Relaxed surfaces of PbI3Cs (P4/mmm)

Miller indices refer to the conventional cell with roughly a = 4.7 Å, c = 10.4 Å. A slab's termination, or an adsorbate's site, needn't be the most stable one. Unless it was free, the lattice is the bulk crystal's, which may come from another functional.

A (110) slab (5 Cs, 15 I and 5 Pb atoms), relaxed in r2SCAN+rVV10:
25
Lattice="6.6103 0 0 0 10.3251 0 0 0 29.6006" pbc="T T F"
I 0 3.07 7.852
I 0 7.255 7.852
Cs 3.305 5.163 8.019
I 3.305 0 8.285
Pb 0 0 8.362
Pb 3.305 0 11.441
I 3.305 3.133 11.381
Cs 0 5.163 11.357
I 3.305 7.192 11.381
I 0 0 11.519
Pb 0 0 14.8
I 3.305 0 14.8
I 0 3.122 14.8
Cs 3.305 5.163 14.8
I 0 7.203 14.8
I 0 0 18.082
Pb 3.305 0 18.159
I 3.305 3.133 18.22
Cs 0 5.163 18.243
I 3.305 7.192 18.22
Pb 0 0 21.239
I 3.305 0 21.315
Cs 3.305 5.163 21.582
I 0 3.07 21.749
I 0 7.255 21.749

A (100) slab (6 Cs, 18 I and 6 Pb atoms), relaxed in r2SCAN+rVV10 with the first 10 atoms held:
30
Lattice="9.3484 0 0 4.6742 10.3251 0 0 0 28.0655" pbc="T T F"
Pb 0 0 12.864
Pb 4.674 0 12.864
I 4.674 3.116 12.864
I 9.348 3.116 12.864
I 4.674 7.209 12.864
I 9.348 7.209 12.864
I 2.337 0 15.201
I 7.011 0 15.201
Cs 2.337 5.163 15.201
Cs 7.011 5.163 15.201
I 4.65 0.797 7.241
I 9.373 0.796 7.239
I 11.685 7.017 7.537
I 7.011 7.179 7.505
Pb 4.619 8.73 8.884
Pb 9.403 8.731 8.884
Cs 2.336 3.376 9.333
I 7.012 0.244 10.654
Cs 7.011 5.029 10.684
I 7.011 10.264 10.707
I 4.678 2.95 17.281
I 9.344 2.95 17.281
Pb 4.675 10.153 17.675
Pb 9.347 10.153 17.675
I 4.679 6.952 18.006
I 9.343 6.952 18.006
Cs 2.337 4.457 19.649
Cs 7.011 4.451 19.66
I 2.337 0.249 19.79
I 7.011 0.243 19.79

A (210) slab (6 Cs, 18 I and 6 Pb atoms), relaxed in r2SCAN+rVV10 with the first 10 atoms held:
30
Lattice="10.3251 0 0 0 10.4518 0 0 0 27.877" pbc="T T F"
I 0 1.045 12.371
Cs 5.163 1.045 12.371
Pb 0 4.181 13.416
I 3.116 4.181 13.416
I 7.209 4.181 13.416
I 0 7.316 14.461
Cs 5.163 7.316 14.461
Pb 0 0 15.506
I 3.116 0 15.506
I 7.209 0 15.506
Cs 5.163 9.723 8.212
I 0 9.465 8.256
I 3.08 2.267 8.928
I 7.245 2.267 8.928
Pb 0 1.946 9.391
Cs 5.163 5.147 10.366
I 0 5.212 10.386
Pb 0 8.277 11.111
I 3.154 8.365 11.151
I 7.171 8.365 11.151
I 0 3.117 16.531
Cs 5.163 3.097 16.974
Pb 0 6.343 17.401
I 3.086 6.264 17.692
I 7.239 6.264 17.692
I 0 9.374 18.502
Cs 5.163 9.338 18.792
Pb 0 1.868 19.455
I 2.988 1.814 20.124
I 7.337 1.814 20.124

A (110) slab (7 Cs, 21 I and 7 Pb atoms), relaxed in r2SCAN+rVV10 with the first 5 atoms held:
35
Lattice="6.6103 0 0 0 10.3251 0 0 0 36.2109" pbc="T T F"
I 0 0 18.105
Pb 3.305 0 18.105
I 3.305 3.116 18.105
Cs 0 5.163 18.105
I 3.305 7.209 18.105
I 0 3.058 7.792
I 0 7.267 7.792
Cs 3.305 5.163 7.991
I 3.305 0 8.301
Pb 0 0 8.392
Cs 0 5.163 11.298
Pb 3.305 0 11.438
I 3.305 3.132 11.353
I 3.305 7.194 11.353
I 0 0 11.544
I 0 3.117 14.709
Cs 3.305 5.163 14.736
I 0 7.208 14.709
I 3.305 0 14.835
Pb 0 0 14.853
Pb 0 0 21.358
I 3.305 0 21.376
I 0 3.117 21.502
Cs 3.305 5.163 21.475
I 0 7.208 21.502
I 0 0 24.667
Pb 3.305 0 24.773
I 3.305 3.132 24.858
Cs 0 5.163 24.913
I 3.305 7.194 24.858
Pb 0 0 27.819
I 3.305 0 27.91
Cs 3.305 5.163 28.22
I 0 3.058 28.419
I 0 7.267 28.419
